Relaxed structures: P63/mmc Mg(0001) on Pnma PtGe(001)

15 cells of Mg(0001) on 6 of PtGe(001), with [11-20] along [1-20]; the film is strained by +1.5% and −1.4% in the plane and +0.1% along its normal. The learned potential PET-MAD placed the film on the substrate, for up to three pairs of terminations. DFT then relaxed up to 6 Å on each side of the interface, with the rest of the substrate held and the rest of the film rigid, and the same atoms of each slab alone.

The interface (Ge48Mg75Pt48), relaxed in r2SCAN+rVV10:
171
Lattice="7.4256 5.7568 0 -7.4256 11.5136 0 0 0 38.4" pbc="T T F"
Ge 0.929 4.033 7.599
Ge 4.641 4.033 7.599
Ge -2.784 9.79 7.599
Ge 0.929 9.79 7.599
Ge 4.641 9.79 7.599
Ge 0.929 15.547 7.599
Pt -0.931 5.697 8.338
Pt 2.782 5.697 8.338
Pt 6.494 5.697 8.338
Pt -4.644 11.454 8.338
Pt -0.931 11.454 8.338
Pt 2.782 11.454 8.338
Pt -0.934 2.88 8.851
Pt 2.779 2.88 8.851
Pt -4.647 8.637 8.851
Pt -0.934 8.637 8.851
Pt 2.779 8.637 8.851
Pt -0.934 14.393 8.851
Ge 0.928 1.155 9.447
Ge -2.785 6.912 9.447
Ge 0.927 6.912 9.447
Ge 4.64 6.912 9.447
Ge -2.785 12.669 9.447
Ge 0.928 12.669 9.447
Ge -0.929 4.653 10.61
Ge 2.784 4.653 10.61
Ge -4.641 10.41 10.61
Ge -0.929 10.41 10.61
Ge 2.784 10.41 10.61
Ge -0.929 16.167 10.61
Pt 0.925 2.902 11.251
Pt -2.788 8.659 11.251
Pt 0.925 8.659 11.251
Pt 4.638 8.659 11.251
Pt -2.788 14.416 11.251
Pt 0.925 14.416 11.251
Pt -2.785 5.784 11.907
Pt 0.927 5.784 11.907
Pt 4.64 5.784 11.907
Pt -6.498 11.541 11.907
Pt -2.785 11.541 11.907
Pt 0.928 11.541 11.907
Ge -0.928 1.809 12.555
Ge -4.641 7.566 12.555
Ge -0.928 7.566 12.555
Ge 2.785 7.565 12.555
Ge -4.641 13.322 12.555
Ge -0.928 13.322 12.555
Ge 0.923 3.99 13.628
Ge 4.632 4.002 13.642
Ge -2.768 9.732 13.618
Ge 0.97 9.74 13.632
Ge 4.65 9.755 13.625
Ge 0.951 15.514 13.637
Pt -0.929 11.519 14.246
Pt -0.923 5.79 14.304
Pt 2.766 5.804 14.304
Pt 6.501 5.806 14.307
Pt -4.614 11.552 14.294
Pt 2.809 11.561 14.31
Pt -0.943 2.928 14.929
Pt 2.768 2.936 14.933
Pt -0.887 8.615 14.904
Pt -4.608 8.681 14.935
Pt -0.913 14.468 14.919
Pt 2.833 8.704 14.956
Ge 0.95 1.051 15.629
Ge -2.777 6.889 15.642
Ge 4.63 6.854 15.633
Ge -2.751 12.641 15.604
Ge 0.913 12.588 15.586
Ge 0.946 6.819 15.682
Ge -0.959 10.369 16.621
Ge -0.962 4.684 16.745
Ge -4.526 10.463 16.736
Ge 2.664 4.662 16.806
Ge 2.803 10.462 16.814
Ge -0.942 16.204 16.78
Pt 0.866 2.897 17.223
Pt 0.978 14.431 17.195
Pt -2.828 14.492 17.225
Pt -2.826 8.716 17.343
Pt 0.99 8.665 17.262
Pt 4.692 8.703 17.289
Pt 0.759 11.49 18.001
Pt 4.508 5.794 18.092
Pt -2.724 5.914 18.081
Pt -6.369 11.41 18.083
Pt -2.585 11.625 18.073
Pt 0.766 5.729 18.235
Ge -0.882 1.542 18.526
Ge -0.912 13.489 18.509
Ge 2.858 7.642 18.626
Ge -0.875 7.666 18.617
Ge 2.618 13.149 18.593
Ge -4.661 13.326 18.599
Mg -1.16 10.057 19.704
Mg 0.224 3.502 19.914
Mg 5.256 4.114 20.017
Mg -4.203 10.845 20.037
Mg 4.117 10.092 20.088
Mg 0.911 14.809 20.109
Mg 2.492 5.43 20.302
Mg -3.174 7.71 20.533
Mg 1.36 8.616 20.483
Mg 4.883 7.184 20.599
Mg 1.36 11.7 20.613
Mg 0.432 0.489 20.671
Mg -0.676 6.104 20.695
Mg -1.851 12.613 20.791
Mg 2.851 2.431 21.087
Mg -1.839 3.419 22.85
Mg -2.826 9.568 22.885
Mg -0.835 14.507 22.945
Mg 3.014 7.241 23.014
Mg 2.575 10.248 22.973
Mg -5.759 10.636 23.009
Mg 2.099 13.365 23.023
Mg 3.663 4.241 23.082
Mg 0.705 5.197 23.094
Mg 6.07 6.012 23.103
Mg -2.419 6.407 23.149
Mg 0.015 8.278 23.073
Mg -0.36 11.364 23.091
Mg 0.993 2.179 23.18
Mg -3.36 12.557 23.27
Mg 0.414 0.504 25.64
Mg 2.889 2.423 25.64
Mg -0.081 3.574 25.64
Mg 5.364 4.342 25.64
Mg 2.394 5.493 25.64
Mg -0.576 6.645 25.64
Mg 4.869 7.412 25.64
Mg -3.546 7.796 25.64
Mg 1.899 8.563 25.64
Mg -1.071 9.715 25.64
Mg 4.374 10.482 25.64
Mg -4.041 10.866 25.64
Mg 1.404 11.634 25.64
Mg -1.566 12.785 25.64
Mg 0.909 14.704 25.64
Mg 1.097 2.194 28.235
Mg -1.873 3.346 28.235
Mg 3.572 4.113 28.235
Mg 0.602 5.265 28.235
Mg 6.047 6.032 28.235
Mg -2.369 6.416 28.235
Mg 3.077 7.184 28.235
Mg 0.107 8.335 28.235
Mg -2.864 9.486 28.235
Mg 2.582 10.254 28.235
Mg -5.834 10.638 28.235
Mg -0.388 11.405 28.235
Mg -3.359 12.557 28.235
Mg 2.087 13.324 28.235
Mg -0.883 14.476 28.235
Mg 0.415 0.504 30.851
Mg 2.89 2.423 30.851
Mg -0.08 3.575 30.851
Mg 5.365 4.342 30.851
Mg 2.395 5.493 30.851
Mg -0.575 6.645 30.851
Mg 4.87 7.412 30.851
Mg -3.546 7.796 30.851
Mg 1.9 8.564 30.851
Mg -1.07 9.715 30.851
Mg 4.375 10.483 30.851
Mg -4.041 10.867 30.851
Mg 1.405 11.634 30.851
Mg -1.565 12.785 30.851
Mg 0.91 14.704 30.851

The strained slab of P63/mmc Mg(0001) alone (Mg75), relaxed in r2SCAN+rVV10:
75
Lattice="7.4256 5.7568 0 -7.4256 11.5136 0 0 0 24" pbc="T T F"
Mg 0.408 0.501 6.79
Mg 2.883 2.421 6.799
Mg -0.088 3.573 6.793
Mg 5.359 4.339 6.792
Mg 2.388 5.491 6.792
Mg -0.581 6.641 6.79
Mg 4.863 7.409 6.79
Mg -3.551 7.792 6.791
Mg 1.893 8.561 6.792
Mg -1.077 9.712 6.793
Mg 4.368 10.479 6.791
Mg -4.048 10.863 6.792
Mg 1.398 11.632 6.79
Mg -1.573 12.782 6.792
Mg 0.903 14.702 6.792
Mg 1.096 2.202 9.407
Mg -1.876 3.353 9.408
Mg 3.571 4.122 9.409
Mg 0.599 5.272 9.408
Mg 6.046 6.04 9.408
Mg -2.37 6.423 9.407
Mg 3.075 7.191 9.407
Mg 0.104 8.342 9.407
Mg -2.865 9.494 9.409
Mg 2.58 10.262 9.408
Mg -5.836 10.645 9.408
Mg -0.39 11.413 9.407
Mg -3.36 12.564 9.407
Mg 2.087 13.332 9.407
Mg -0.885 14.483 9.408
Mg 0.406 0.497 11.999
Mg 2.881 2.416 11.999
Mg -0.089 3.567 11.999
Mg 5.356 4.335 11.999
Mg 2.386 5.486 11.999
Mg -0.584 6.637 11.999
Mg 4.861 7.405 11.999
Mg -3.555 7.789 11.999
Mg 1.891 8.556 11.999
Mg -1.079 9.708 11.999
Mg 4.366 10.475 11.999
Mg -4.05 10.859 11.999
Mg 1.396 11.627 11.999
Mg -1.574 12.778 11.999
Mg 0.901 14.697 11.999
Mg 1.089 2.187 14.594
Mg -1.882 3.338 14.594
Mg 3.564 4.106 14.594
Mg 0.593 5.257 14.594
Mg 6.039 6.025 14.594
Mg -2.377 6.409 14.594
Mg 3.069 7.176 14.594
Mg 0.099 8.328 14.594
Mg -2.872 9.479 14.594
Mg 2.574 10.247 14.594
Mg -5.842 10.631 14.594
Mg -0.397 11.398 14.594
Mg -3.367 12.549 14.594
Mg 2.079 13.317 14.594
Mg -0.892 14.468 14.594
Mg 0.406 0.497 17.21
Mg 2.882 2.416 17.21
Mg -0.088 3.567 17.21
Mg 5.357 4.335 17.21
Mg 2.387 5.486 17.21
Mg -0.584 6.638 17.21
Mg 4.862 7.405 17.21
Mg -3.554 7.789 17.21
Mg 1.892 8.556 17.21
Mg -1.079 9.708 17.21
Mg 4.367 10.475 17.21
Mg -4.049 10.859 17.21
Mg 1.397 11.627 17.21
Mg -1.574 12.778 17.21
Mg 0.902 14.697 17.21
